Relaxed point defects in HgS (F-43m)

Each is one defect in a periodic cell, named by the atoms that it adds and removes. Nearby atoms may have rearranged, and its site needn't be the most stable one. Unless it was free, the lattice is the bulk crystal's, which may come from another functional.

Na in place of one Hg atom (Hg26NaS27, charge +1), relaxed in r2SCAN:
54
Lattice="-8.8926 0 8.8926 0 8.8926 8.8926 -8.8926 8.8926 0" pbc="T T T"
Hg -5.882 2.971 3.01
Hg -5.722 8.57 3.172
S -4.447 4.526 4.445
S -7.539 7.416 4.404
S -10.413 10.403 4.366
Hg -3.182 8.547 5.709
Hg -3.022 2.969 5.872
Hg -5.906 6.099 5.883
Hg -8.985 9.03 5.914
Hg -8.86 14.687 5.898
Hg -5.977 11.85 5.966
Hg -8.78 3.056 6.071
S -10.444 7.451 7.341
S -7.401 4.719 7.39
S -7.423 10.326 7.423
S -13.422 10.402 7.372
S -10.404 13.268 7.387
S -4.422 7.414 7.526
S -9.598 1.687 8.188
Hg -6.004 3.112 8.74
Hg -11.871 9.033 8.799
Hg -5.879 14.643 8.81
Hg -8.888 6.234 8.895
Hg -8.896 11.892 8.888
Hg -11.891 14.687 8.936
Hg -11.713 3.053 8.999
Hg -5.916 9.041 8.983
Na -8.726 17.062 9.058
S -8.124 1.789 9.662
S -13.388 7.42 10.242
S -10.398 4.72 10.38
S -10.361 10.326 10.362
S -4.358 10.41 10.408
S -13.426 13.184 10.399
S -7.384 13.272 10.396
S -7.334 7.457 10.45
S -10.542 16.034 10.551
Hg -9.052 3.117 11.782
Hg -11.817 11.85 11.811
Hg -11.855 17.734 11.837
Hg -11.912 6.099 11.869
Hg -8.804 9.037 11.87
Hg -8.964 14.643 11.902
Hg -14.796 14.803 11.888
S -13.338 10.324 13.34
S -16.283 13.185 13.254
S -13.334 16.258 13.344
S -10.264 7.409 13.357
S -7.378 10.409 13.424
S -10.391 13.151 13.454
Hg -11.885 14.796 14.788
Hg -14.843 17.733 14.821
S -16.13 16.033 16.132
S -13.222 13.149 16.282

Na in place of one Hg atom (Hg63NaS64, charge -1), relaxed in r2SCAN:
128
Lattice="-11.8568 0 11.8568 0 11.8568 11.8568 -11.8568 11.8568 0" pbc="T T T"
Hg -5.92 2.966 2.958
Hg -8.898 5.942 2.959
S -4.449 4.443 4.45
S -7.41 7.404 4.448
S -10.368 10.366 4.441
S -13.342 13.345 4.439
Hg -5.927 0.01 5.926
Hg -8.904 2.966 5.939
Hg -2.957 2.968 5.92
Hg -11.853 5.931 5.935
Hg -5.929 5.938 5.929
Hg -8.898 8.91 5.921
Hg -11.862 11.869 5.894
S -7.408 4.442 7.409
S -10.369 7.409 7.411
S -4.446 7.404 7.411
S -13.335 10.372 7.406
S -7.413 10.364 7.414
S -16.3 13.338 7.413
S -10.378 13.328 7.407
S -13.344 16.296 7.416
Hg -5.937 2.967 8.899
Hg -14.823 5.93 8.892
Hg -8.899 5.932 8.896
Hg -2.958 5.947 8.901
Hg -11.863 8.9 8.89
Hg -5.922 8.909 8.897
Hg -14.825 11.861 8.889
Hg -8.892 11.872 8.891
Hg -11.853 14.832 8.89
S -10.369 4.439 10.367
S -13.336 7.402 10.379
S -7.412 7.408 10.37
S -16.308 10.372 10.378
S -10.375 10.368 10.376
S -4.441 10.366 10.369
S -19.276 13.342 10.368
S -13.339 13.332 10.375
S -7.406 13.328 10.381
S -16.299 16.295 10.37
S -10.378 16.301 10.379
S -13.347 19.273 10.372
Hg -20.745 8.917 11.828
Hg -17.78 5.932 11.862
Hg -11.858 5.906 11.857
Hg -5.936 5.932 11.853
Hg -14.825 8.901 11.851
Hg -8.892 8.9 11.861
Hg -2.966 8.92 11.886
Hg -17.822 11.87 11.853
Hg -11.858 11.866 11.856
Hg -5.896 11.868 11.861
Hg -20.786 14.81 11.888
Hg -14.825 14.832 11.861
Hg -8.892 14.832 11.851
Hg -11.86 17.828 11.853
Na -11.848 23.638 11.866
S -13.347 4.439 13.348
S -16.303 7.41 13.346
S -10.379 7.402 13.337
S -19.273 10.368 13.349
S -13.339 10.369 13.339
S -7.406 10.371 13.338
S -16.307 13.329 13.335
S -10.374 13.332 13.34
S -4.438 13.341 13.347
S -19.265 16.301 13.335
S -13.334 16.302 13.335
S -7.412 16.293 13.345
S -16.32 19.244 13.341
S -10.363 19.267 13.34
S -22.212 13.359 13.36
S -13.396 22.162 13.405
Hg -14.817 5.934 14.816
Hg -8.892 5.929 14.819
Hg -17.794 8.91 14.816
Hg -11.854 8.901 14.823
Hg -5.92 8.901 14.823
Hg -20.773 11.911 14.803
Hg -14.825 11.872 14.822
Hg -8.892 11.861 14.824
Hg -23.675 14.816 14.788
Hg -17.798 14.832 14.819
Hg -11.863 14.832 14.822
Hg -14.822 17.805 14.822
Hg -11.872 20.761 14.815
Hg -14.802 23.702 14.805
S -13.345 7.41 16.304
S -16.301 10.365 16.301
S -10.379 10.373 16.31
S -19.257 13.333 16.315
S -13.335 13.329 16.307
S -7.413 13.339 16.304
S -22.234 16.305 16.311
S -16.303 16.293 16.303
S -10.369 16.295 16.3
S -13.337 19.243 16.32
S -19.268 19.26 16.303
S -16.312 22.226 16.315
Hg -11.862 5.936 17.782
Hg -14.817 8.912 17.794
Hg -8.894 8.9 17.794
Hg -17.786 11.861 17.786
Hg -11.855 11.871 17.819
Hg -20.75 14.832 17.775
Hg -14.823 14.831 17.794
Hg -17.786 17.793 17.784
Hg -14.82 20.757 17.772
S -13.349 10.37 19.275
S -16.312 13.332 19.261
S -10.373 13.345 19.279
S -19.268 16.295 19.27
S -13.336 16.3 19.265
S -22.233 19.249 19.255
S -16.3 19.259 19.267
S -19.255 22.226 19.255
Hg -20.751 17.807 20.747
Hg -17.794 20.757 20.745
Hg -11.839 8.922 20.755
Hg -14.802 11.916 20.775
Hg -17.778 14.832 20.75
Hg -11.907 14.808 20.79
Hg -20.766 23.701 20.757
S -13.352 13.346 22.227
S -16.306 16.301 22.237
S -19.247 19.243 22.23
S -22.168 22.167 22.171
Hg -14.791 14.809 23.677

P in place of one S atom (Hg27PS26, charge +1), loosely relaxed in r2SCAN:
54
Lattice="-8.8926 0 8.8926 0 8.8926 8.8926 -8.8926 8.8926 0" pbc="T T T"
Hg -6.012 5.985 0.053
Hg -11.774 8.93 2.975
Hg -3.242 6.223 3.251
Hg -5.858 8.793 3.384
Hg -8.476 11.373 3.697
S -4.431 4.36 4.373
S -7.581 7.4 4.428
S -10.463 10.255 4.717
Hg -5.926 5.973 5.796
Hg -11.9 5.994 5.919
Hg -5.921 0.058 5.951
Hg -0.029 5.997 6.011
Hg -3.066 3.031 6.073
Hg -5.857 11.957 6.12
Hg -8.972 8.798 6.217
S -7.317 4.394 7.159
S -4.483 7.404 7.32
S -7.355 10.315 7.449
S -10.381 13.341 7.441
S -13.451 10.412 7.53
S -10.446 7.271 7.6
Hg -8.738 5.778 8.736
Hg -8.876 11.861 8.839
Hg -8.842 0.18 8.907
Hg -2.998 6.023 8.855
Hg -11.901 8.987 8.908
Hg -5.895 8.871 8.987
Hg -6.149 2.971 9.051
S -9.703 3.744 10.122
P -8.207 2.206 10.172
S -7.407 7.29 10.333
S -4.321 10.347 10.318
S -13.363 13.353 10.289
S -10.385 16.343 10.303
S -13.448 7.497 10.427
S -10.351 10.354 10.365
S -7.423 13.3 10.378
Hg -8.823 8.886 11.748
Hg -5.895 11.787 11.71
Hg -11.803 11.975 11.701
Hg -9.001 14.806 11.726
Hg -14.769 14.822 11.857
S -7.351 10.313 13.247
S -10.317 7.401 13.3
S -13.358 10.526 13.291
S -10.426 13.37 13.309
S -13.349 16.325 13.349
S -16.229 13.399 13.511
Hg -8.867 11.875 14.626
Hg -11.953 8.912 14.734
S -10.338 10.297 16.027
S -16.329 16.368 16.371
S -13.265 13.393 16.462
Hg -11.709 11.766 17.576

P in place of one S atom (Hg27PS26, charge +3), loosely relaxed in r2SCAN:
54
Lattice="-8.8926 0 8.8926 0 8.8926 8.8926 -8.8926 8.8926 0" pbc="T T T"
Hg -8.876 9.101 0.24
Hg -3.255 6.158 3.246
Hg -5.75 8.679 3.362
Hg -8.686 11.749 3.871
S -4.411 4.3 4.406
S -7.536 7.367 4.448
S -10.439 10.231 4.511
Hg -5.935 5.851 5.807
Hg -5.991 0.069 5.997
Hg -0.056 6.107 6.142
Hg -8.972 8.827 6.111
Hg -11.888 11.818 6.051
Hg -5.881 11.921 6.123
S -7.421 4.341 7.216
S -4.53 7.381 7.305
S -7.4 10.324 7.419
S -10.373 13.298 7.416
S -10.442 7.314 7.529
S -13.432 10.388 7.532
Hg -8.568 6.07 8.64
Hg -2.979 6.03 8.74
Hg -5.944 3.173 8.948
Hg -5.897 8.911 8.928
Hg -11.883 8.952 8.931
Hg -8.88 11.849 8.877
Hg -6.011 14.826 8.903
S -9.659 3.711 9.995
P -8.172 2.341 10.136
S -4.372 10.369 10.329
S -10.382 16.281 10.297
S -13.408 7.429 10.389
S -7.375 7.37 10.389
S -10.363 10.351 10.366
S -7.423 13.297 10.368
S -13.288 13.389 10.36
Hg -3.03 8.802 11.772
Hg -8.876 8.924 11.802
Hg -5.947 11.819 11.759
Hg -11.819 11.879 11.777
Hg -8.949 14.801 11.759
Hg -14.696 14.913 11.838
S -10.31 7.343 13.285
S -7.37 10.319 13.282
S -13.373 10.488 13.325
S -10.423 13.369 13.299
S -13.341 16.348 13.422
S -16.171 13.51 13.527
Hg -8.993 11.791 14.613
Hg -11.919 8.84 14.699
Hg -11.884 14.832 14.813
S -10.331 10.194 16.087
S -13.265 13.375 16.431
S -16.336 16.414 16.459
Hg -11.819 11.625 17.506

P in place of one S atom (Hg27PS26, charge +2, atomic moments summing to 0.6 μB), loosely relaxed in r2SCAN:
54
Lattice="-8.8926 0 8.8926 0 8.8926 8.8926 -8.8926 8.8926 0" pbc="T T T"
Hg -3.264 6.201 3.202
Hg -5.827 8.733 3.413
Hg -8.634 11.678 3.925
S -4.409 4.324 4.351
S -7.583 7.372 4.439
S -10.446 10.217 4.618
Hg -5.938 5.865 5.746
Hg -5.986 0.068 5.982
Hg -0.098 6.09 6.093
Hg -11.945 11.863 6.054
Hg -8.998 8.773 6.205
Hg -5.813 11.923 6.155
S -7.377 4.351 7.183
S -4.54 7.391 7.25
S -7.372 10.307 7.413
S -10.39 13.312 7.414
S -13.467 10.419 7.534
S -10.467 7.28 7.596
Hg -8.582 5.968 8.644
Hg -3.015 6.059 8.739
Hg -8.857 11.853 8.823
Hg -11.922 8.989 8.93
Hg -6.055 14.856 8.932
Hg -6.044 3.099 9.045
Hg -5.889 8.879 8.953
Hg -17.71 9.118 9.09
S -9.676 3.722 10.056
P -8.193 2.318 10.216
S -10.34 10.352 10.345
S -4.337 10.354 10.289
S -13.298 13.4 10.326
S -10.403 16.3 10.275
S -7.374 7.333 10.363
S -13.463 7.483 10.398
S -7.444 13.292 10.378
Hg -5.903 11.788 11.701
Hg -11.766 11.931 11.715
Hg -9.006 14.806 11.737
Hg -2.96 8.847 11.792
Hg -8.85 8.902 11.785
Hg -14.706 14.862 11.848
S -7.36 10.332 13.249
S -10.332 7.375 13.26
S -13.371 10.53 13.271
S -10.434 13.375 13.32
S -13.349 16.365 13.394
S -16.151 13.504 13.576
Hg -8.951 11.81 14.613
Hg -11.966 8.884 14.676
Hg -11.913 14.86 14.805
S -10.319 10.197 16.047
S -16.362 16.413 16.423
S -13.257 13.398 16.479
Hg -11.74 11.66 17.469

P in place of one S atom (Hg64PS63, charge -1), relaxed in r2SCAN:
128
Lattice="-11.8568 0 11.8568 0 11.8568 11.8568 -11.8568 11.8568 0" pbc="T T T"
Hg -5.915 2.963 2.957
Hg -8.903 5.951 2.956
Hg -11.863 8.943 2.966
Hg -14.777 11.866 2.968
S -4.452 4.443 4.452
S -7.407 7.399 4.451
S -10.358 10.354 4.464
S -13.349 13.357 4.457
Hg -8.903 2.963 5.945
Hg -2.963 2.97 5.926
Hg -11.864 5.933 5.935
Hg -5.93 5.935 5.929
Hg -14.821 8.897 5.927
Hg -8.895 8.895 5.932
Hg -17.782 11.857 5.932
Hg -11.863 11.867 5.884
S -7.406 4.443 7.406
S -10.375 7.399 7.413
S -4.446 7.404 7.411
S -13.335 10.368 7.408
S -7.407 10.364 7.413
S -16.304 13.333 7.412
S -10.375 13.332 7.395
S -13.344 16.301 7.417
Hg -11.856 2.974 8.945
Hg -5.933 2.97 8.897
Hg -14.818 5.928 8.895
Hg -8.892 5.935 8.892
Hg -2.966 5.935 8.893
Hg -17.787 8.898 8.894
Hg -11.864 8.891 8.892
Hg -5.93 8.901 8.892
Hg -20.746 11.865 8.935
Hg -14.826 11.856 8.889
Hg -8.902 11.871 8.876
Hg -11.85 14.82 8.876
S -10.345 4.45 10.369
S -13.332 7.392 10.382
S -7.405 7.409 10.37
S -16.307 10.368 10.38
S -10.37 10.364 10.373
S -4.45 10.363 10.372
S -13.342 13.335 10.373
S -7.409 13.325 10.373
S -19.258 13.356 10.364
S -16.298 16.3 10.371
S -10.379 16.297 10.373
S -13.342 19.255 10.372
Hg -20.748 8.945 11.849
Hg -14.773 2.976 11.861
Hg -17.78 5.934 11.85
Hg -11.856 5.885 11.858
Hg -5.931 5.934 11.855
Hg -14.823 8.892 11.85
Hg -8.901 8.883 11.863
Hg -2.968 8.896 11.857
Hg -23.646 11.94 11.926
Hg -17.832 11.867 11.852
Hg -11.863 11.857 11.851
Hg -5.915 11.87 11.863
Hg -14.839 14.819 11.864
Hg -8.889 14.831 11.852
Hg -11.85 17.807 11.865
Hg -20.851 14.738 11.954
S -16.301 7.4 13.34
S -10.375 7.389 13.34
S -13.342 10.364 13.344
S -7.408 10.363 13.335
P -22.228 13.308 13.343
S -16.32 13.332 13.339
S -10.375 13.33 13.34
S -4.432 13.331 13.341
S -19.261 16.308 13.309
S -13.341 16.297 13.335
S -7.409 16.297 13.345
S -16.305 19.257 13.339
S -10.375 19.277 13.339
S -13.355 22.212 13.321
S -13.345 4.45 13.37
S -19.25 10.352 13.356
Hg -23.613 14.741 14.72
Hg -14.821 5.935 14.822
Hg -17.782 8.895 14.82
Hg -11.851 8.883 14.813
Hg -20.815 11.925 14.754
Hg -14.839 11.872 14.812
Hg -8.889 11.857 14.825
Hg -17.84 14.833 14.816
Hg -11.863 14.831 14.825
Hg -20.752 17.743 14.818
Hg -14.83 17.79 14.826
Hg -17.785 20.748 14.827
S -13.344 7.41 16.31
S -16.301 10.365 16.307
S -10.379 10.364 16.307
S -19.258 13.31 16.313
S -13.341 13.325 16.306
S -7.409 13.335 16.307
S -22.259 16.309 16.311
S -16.31 16.285 16.298
S -10.37 16.297 16.306
S -19.273 19.249 16.298
S -13.336 19.258 16.301
S -16.3 22.224 16.3
Hg -20.753 14.832 17.732
Hg -11.858 5.935 17.785
Hg -14.822 8.901 17.785
Hg -17.784 11.867 17.787
Hg -11.851 11.871 17.801
Hg -14.826 14.832 17.788
Hg -17.789 17.785 17.781
Hg -20.745 20.748 17.785
S -13.342 10.363 19.265
S -16.303 13.331 19.268
S -10.374 13.331 19.284
S -19.273 16.286 19.261
S -13.333 16.285 19.275
S -22.232 19.258 19.267
S -16.303 19.252 19.269
S -19.271 22.224 19.272
Hg -11.856 8.897 20.748
Hg -14.825 11.864 20.745
Hg -17.783 14.832 20.745
Hg -20.745 17.791 20.741
S -13.35 13.309 22.222
S -16.297 16.286 22.238
S -19.271 19.259 22.235
S -22.251 22.213 22.216

P in place of one S atom (Hg64PS63, atomic moments summing to 0.8 μB), relaxed in r2SCAN:
128
Lattice="-11.8568 0 11.8568 0 11.8568 11.8568 -11.8568 11.8568 0" pbc="T T T"
Hg -2.971 5.942 2.97
Hg -11.864 8.936 2.964
Hg -5.929 8.895 2.968
Hg -14.78 11.86 2.963
S -13.331 13.356 4.438
S -4.449 4.437 4.45
S -7.406 7.394 4.45
S -10.356 10.356 4.459
Hg -5.927 5.931 5.929
Hg -0.009 5.941 5.934
Hg -8.888 8.894 5.929
Hg -11.86 11.861 5.89
Hg -14.811 14.817 5.917
S -7.406 4.437 7.407
S -10.376 7.405 7.407
S -4.447 7.405 7.41
S -13.335 10.375 7.403
S -7.407 10.368 7.412
S -16.303 13.335 7.41
S -10.374 13.333 7.393
S -13.344 16.294 7.414
Hg -11.866 2.962 8.936
Hg -8.884 5.945 8.882
Hg -2.97 5.93 8.889
Hg -11.86 8.894 8.892
Hg -5.926 8.909 8.889
Hg -0.009 8.892 8.889
Hg -20.75 11.859 8.929
Hg -14.821 11.854 8.893
Hg -8.899 11.87 8.879
Hg -17.797 14.816 8.903
Hg -11.845 14.817 8.882
S -10.355 4.456 10.359
S -13.338 7.402 10.375
S -7.404 7.413 10.37
S -16.312 10.375 10.38
S -10.37 10.369 10.371
S -4.449 10.368 10.371
S -13.34 13.338 10.374
S -7.408 13.329 10.371
S -19.276 13.354 10.381
S -16.301 16.293 10.371
S -10.379 16.299 10.374
S -13.345 19.248 10.37
Hg -14.777 2.963 11.85
Hg -2.967 8.893 11.85
Hg -11.861 5.899 11.853
Hg -5.925 5.938 11.851
Hg -20.748 8.937 11.85
Hg -14.822 8.894 11.853
Hg -8.901 8.889 11.864
Hg -23.63 11.93 11.934
Hg -17.826 11.861 11.856
Hg -11.859 11.858 11.855
Hg -5.916 11.871 11.862
Hg -20.85 14.778 11.946
Hg -14.833 14.816 11.869
Hg -8.889 14.827 11.852
Hg -11.848 17.802 11.866
S -16.306 7.405 13.338
S -10.374 7.39 13.34
S -13.343 10.369 13.344
S -7.406 10.368 13.335
P -22.231 13.331 13.339
S -16.322 13.333 13.34
S -10.375 13.334 13.339
S -4.428 13.332 13.339
S -19.258 16.31 13.319
S -13.34 16.299 13.335
S -7.41 16.299 13.343
S -16.301 19.261 13.338
S -10.375 19.28 13.338
S -13.351 22.215 13.315
S -13.35 4.453 13.36
S -19.258 10.358 13.36
Hg -20.836 11.925 14.742
Hg -23.614 14.78 14.727
Hg -11.85 8.889 14.813
Hg -14.835 11.871 14.815
Hg -8.891 11.858 14.822
Hg -17.834 14.821 14.827
Hg -11.862 14.827 14.825
Hg -5.919 14.816 14.807
Hg -20.745 17.757 14.825
Hg -14.827 17.784 14.827
Hg -8.905 17.803 14.81
Hg -17.783 20.751 14.823
S -13.345 7.413 16.309
S -16.302 10.369 16.306
S -10.379 10.368 16.308
S -19.265 13.306 16.307
S -13.342 13.329 16.306
S -7.409 13.338 16.305
S -22.249 16.313 16.317
S -16.31 16.288 16.298
S -10.371 16.299 16.303
S -19.267 19.26 16.304
S -13.335 19.263 16.297
S -16.294 22.232 16.298
Hg -20.743 14.82 17.741
Hg -14.826 8.909 17.786
Hg -8.892 8.893 17.786
Hg -17.784 11.87 17.787
Hg -11.852 11.871 17.798
Hg -5.93 11.854 17.783
Hg -14.825 14.829 17.787
Hg -8.907 14.816 17.795
Hg -17.788 17.779 17.782
Hg -11.865 17.784 17.788
Hg -14.821 20.747 17.783
S -13.343 10.368 19.264
S -16.304 13.334 19.266
S -10.376 13.332 19.285
S -19.272 16.289 19.262
S -13.335 16.288 19.272
S -22.232 19.261 19.27
S -16.304 19.257 19.267
S -19.271 22.23 19.275
Hg -14.825 11.869 20.744
Hg -17.782 14.828 20.746
Hg -20.744 17.785 20.744
Hg -14.82 17.78 20.75
Hg -17.786 20.747 20.75
S -13.344 13.304 22.227
S -16.297 16.288 22.236
S -19.273 19.264 22.236
S -22.255 22.214 22.217
Hg -17.782 17.784 23.706

Na in place of one Hg atom (Hg26NaS27, charge +1), relaxed in r2SCAN+rVV10:
54
Lattice="-8.8424 0 8.8424 0 8.8424 8.8424 -8.8424 8.8424 0" pbc="T T T"
Hg -5.838 2.97 3.004
Hg -5.707 8.554 3.137
S -10.358 10.356 4.337
S -4.424 4.536 4.418
S -7.512 7.39 4.371
Hg -3.154 8.525 5.687
Hg -3.021 2.962 5.822
Hg -5.887 6.095 5.856
Hg -8.945 8.988 5.882
Hg -5.948 11.792 5.937
Hg -8.823 14.595 5.853
Hg -8.756 3.003 6.069
S -7.37 4.69 7.345
S -10.388 7.409 7.297
S -13.35 10.355 7.326
S -10.352 13.188 7.339
S -7.384 10.268 7.383
S -4.399 7.387 7.493
S -9.539 1.593 8.147
Hg -5.984 3.089 8.698
Hg -11.801 8.991 8.738
Hg -8.837 6.2 8.846
Hg -8.845 11.828 8.839
Hg -5.827 14.544 8.755
Hg -11.616 3.001 8.927
Hg -5.887 8.999 8.944
Hg -11.836 14.596 8.875
Na -8.624 16.892 9.059
S -8.064 1.73 9.621
S -13.321 7.395 10.166
S -10.342 4.691 10.312
S -10.301 10.269 10.301
S -13.36 13.11 10.342
S -7.339 13.201 10.339
S -7.29 7.414 10.394
S -4.333 10.366 10.352
S -10.496 15.928 10.502
Hg -8.992 3.092 11.7
Hg -11.746 11.792 11.739
Hg -11.841 6.094 11.786
Hg -8.742 8.994 11.799
Hg -14.705 14.725 11.829
Hg -11.786 17.643 11.763
Hg -8.916 14.544 11.852
S -16.191 13.111 13.17
S -10.197 7.381 13.278
S -13.266 10.285 13.262
S -7.334 10.366 13.349
S -13.256 16.18 13.271
S -10.333 13.064 13.396
Hg -11.823 14.715 14.699
Hg -14.767 17.643 14.739
S -16.03 15.927 16.026
S -13.128 13.061 16.189

Na in place of one Hg atom (Hg26NaS27, atomic moments summing to 0.6 μB), loosely relaxed in r2SCAN+rVV10:
54
Lattice="-8.8424 0 8.8424 0 8.8424 8.8424 -8.8424 8.8424 0" pbc="T T T"
Na -7.917 7.698 0.92
Hg -5.909 3.114 2.936
S -7.478 7.455 4.226
S -10.356 10.355 4.34
S -4.436 4.575 4.406
Hg -3.067 2.948 5.774
Hg -5.951 6.184 5.765
Hg -3.039 8.739 5.799
Hg -8.929 8.872 5.822
Hg -0.05 5.887 5.904
Hg -6.012 11.796 5.916
Hg -8.858 2.696 6.232
S -7.396 4.579 7.246
S -10.36 7.362 7.329
S -13.346 10.353 7.325
S -10.389 13.206 7.303
S -4.442 7.42 7.43
S -7.45 10.281 7.366
Hg -5.966 3.121 8.723
Hg -11.455 2.705 8.839
Hg -2.95 5.887 8.803
Hg -8.838 5.982 8.844
Hg -11.863 8.88 8.759
Hg -5.924 9.006 8.919
Hg -8.83 11.927 8.852
S -16.769 10.409 9.753
S -13.459 7.459 10.209
S -10.315 10.282 10.238
S -10.431 4.582 10.293
S -7.343 7.381 10.338
S -13.33 13.208 10.314
S -7.384 13.381 10.295
S -4.397 10.371 10.366
S -10.4 15.997 10.441
Hg -8.951 3.116 11.715
Hg -11.924 6.183 11.732
Hg -2.933 8.803 11.712
Hg -14.862 9.256 11.671
Hg -11.768 11.795 11.676
Hg -8.763 9 11.76
Hg -14.704 14.804 11.829
Hg -9.101 14.521 12.05
S -10.253 7.417 13.24
S -16.217 13.212 13.201
S -13.248 10.349 13.28
S -7.322 10.372 13.288
S -13.214 16.177 13.31
S -10.328 12.923 13.475
Hg -5.976 8.801 14.745
Hg -11.802 14.668 14.724
S -16.082 15.993 16.124
S -13.05 12.919 16.198
S -9.467 10.057 17.068
Hg -14.465 14.526 17.424

Na in place of one Hg atom (Hg63NaS64, charge -1), relaxed in r2SCAN+rVV10:
128
Lattice="-11.7898 0 11.7898 0 11.7898 11.7898 -11.7898 11.7898 0" pbc="T T T"
Hg -5.889 2.95 2.943
Hg -8.847 5.909 2.943
S -4.424 4.42 4.424
S -7.369 7.365 4.423
S -10.309 10.309 4.415
S -13.267 13.273 4.414
Hg -5.894 0.014 5.891
Hg -8.855 2.951 5.906
Hg -2.941 2.954 5.887
Hg -11.787 5.896 5.903
Hg -5.896 5.906 5.895
Hg -8.848 8.861 5.887
Hg -11.796 11.801 5.86
S -7.366 4.42 7.367
S -10.311 7.37 7.369
S -4.423 7.365 7.369
S -13.261 10.315 7.364
S -7.372 10.309 7.373
S -16.208 13.267 7.371
S -10.321 13.255 7.364
S -13.269 16.208 7.374
Hg -5.904 2.952 8.849
Hg -14.74 5.896 8.842
Hg -8.848 5.9 8.844
Hg -11.797 8.85 8.841
Hg -5.889 8.861 8.847
Hg -14.741 11.795 8.839
Hg -8.842 11.807 8.841
Hg -11.786 14.75 8.839
Hg -2.942 5.915 8.85
S -10.31 4.415 10.307
S -13.26 7.36 10.322
S -7.371 7.369 10.311
S -16.216 10.316 10.32
S -10.317 10.312 10.317
S -4.416 10.31 10.309
S -19.167 13.268 10.309
S -13.264 13.26 10.316
S -7.364 13.255 10.323
S -16.208 16.206 10.312
S -10.319 16.213 10.32
S -13.272 19.167 10.314
Hg -17.679 5.898 11.796
Hg -11.792 5.868 11.79
Hg -5.905 5.898 11.785
Hg -8.843 8.85 11.795
Hg -20.629 8.867 11.761
Hg -14.741 8.85 11.784
Hg -2.951 8.869 11.817
Hg -17.722 11.802 11.786
Hg -11.792 11.8 11.79
Hg -5.862 11.801 11.794
Hg -20.671 14.721 11.818
Hg -14.742 14.75 11.795
Hg -8.842 14.75 11.783
Hg -11.794 17.728 11.786
Na -11.783 23.491 11.806
S -13.273 4.415 13.273
S -16.211 7.37 13.271
S -10.322 7.36 13.261
S -19.167 10.311 13.274
S -13.264 10.313 13.264
S -7.365 10.315 13.262
S -22.099 13.275 13.273
S -16.217 13.255 13.259
S -10.316 13.26 13.264
S -4.414 13.267 13.273
S -19.16 16.207 13.257
S -13.26 16.214 13.26
S -7.371 16.203 13.27
S -16.23 19.136 13.264
S -10.303 19.16 13.265
S -13.319 22.04 13.327
Hg -14.734 5.901 14.734
Hg -8.843 5.894 14.735
Hg -17.694 8.861 14.733
Hg -11.787 8.851 14.739
Hg -5.886 8.853 14.739
Hg -20.661 11.846 14.714
Hg -14.741 11.808 14.738
Hg -8.842 11.795 14.74
Hg -23.542 14.73 14.702
Hg -17.7 14.748 14.734
Hg -11.798 14.75 14.738
Hg -14.739 17.707 14.738
Hg -11.803 20.644 14.73
Hg -14.716 23.571 14.721
S -13.271 7.371 16.212
S -16.209 10.309 16.209
S -10.321 10.316 16.218
S -19.151 13.256 16.221
S -13.26 13.255 16.216
S -7.373 13.267 16.211
S -22.111 16.213 16.217
S -16.212 16.202 16.209
S -10.311 16.205 16.208
S -13.26 19.135 16.228
S -19.161 19.154 16.21
S -16.22 22.106 16.221
Hg -11.797 5.904 17.681
Hg -14.735 8.863 17.694
Hg -8.846 8.85 17.695
Hg -17.686 11.795 17.685
Hg -11.789 11.803 17.72
Hg -20.634 14.749 17.674
Hg -14.741 14.748 17.694
Hg -17.686 17.694 17.684
Hg -14.736 20.641 17.669
S -22.111 19.142 19.147
S -19.147 22.104 19.146
S -13.275 10.313 19.168
S -16.219 13.257 19.154
S -10.316 13.273 19.171
S -19.16 16.205 19.161
S -13.259 16.206 19.16
S -16.208 19.153 19.159
Hg -11.774 8.873 20.64
Hg -8.861 11.779 20.639
Hg -17.677 14.75 20.634
Hg -20.635 17.709 20.63
Hg -17.694 20.642 20.628
Hg -14.715 11.851 20.662
Hg -11.842 14.719 20.678
S -13.265 13.26 22.116
S -16.211 16.207 22.114
S -19.138 19.136 22.106
S -22.049 22.05 22.051
Hg -14.706 14.721 23.545

One S vacancy (Hg27S26, charge +2), relaxed in r2SCAN+rVV10:
53
Lattice="-8.8424 0 8.8424 0 8.8424 8.8424 -8.8424 8.8424 0" pbc="T T T"
Hg -5.862 2.984 2.974
Hg -0.339 3.305 3.285
Hg -5.558 8.507 3.283
S -4.398 4.418 4.433
S -7.434 7.351 4.415
S -10.308 10.249 4.417
Hg -11.793 5.92 5.884
Hg -5.925 5.916 5.881
Hg -11.785 11.77 5.888
Hg -8.838 8.882 5.968
Hg -5.918 11.79 5.973
S -10.331 13.267 7.348
S -7.427 4.404 7.352
S -10.326 7.342 7.356
S -4.404 7.33 7.352
S -13.257 10.248 7.365
S -7.363 10.294 7.402
Hg -5.552 3.303 8.488
Hg -0.343 8.509 8.494
Hg -8.825 5.981 8.842
Hg -5.874 8.825 8.809
Hg -8.876 11.83 8.798
Hg -11.717 8.882 8.85
Hg -3.032 11.794 8.866
Hg -5.925 14.665 8.859
Hg -11.792 14.758 8.878
S -10.315 4.406 10.249
S -13.267 7.35 10.247
S -7.366 7.373 10.311
S -10.273 10.295 10.312
S -4.457 10.292 10.309
S -7.364 13.187 10.311
S -13.255 13.241 10.373
S -10.306 16.192 10.379
Hg -11.789 5.916 11.746
Hg -5.906 5.981 11.768
Hg -8.867 8.824 11.803
Hg -3.019 8.884 11.773
Hg -11.705 11.789 11.757
Hg -8.815 14.663 11.754
S -7.37 10.293 13.221
S -10.327 7.333 13.274
S -13.26 10.369 13.26
S -16.144 13.246 13.269
S -10.324 13.26 13.27
S -13.251 16.189 13.267
Hg -8.824 11.786 14.647
Hg -11.793 8.883 14.731
Hg -5.904 8.885 14.656
Hg -17.648 14.76 14.73
S -10.32 10.372 16.206
S -13.248 13.259 16.198
S -16.142 16.195 16.212
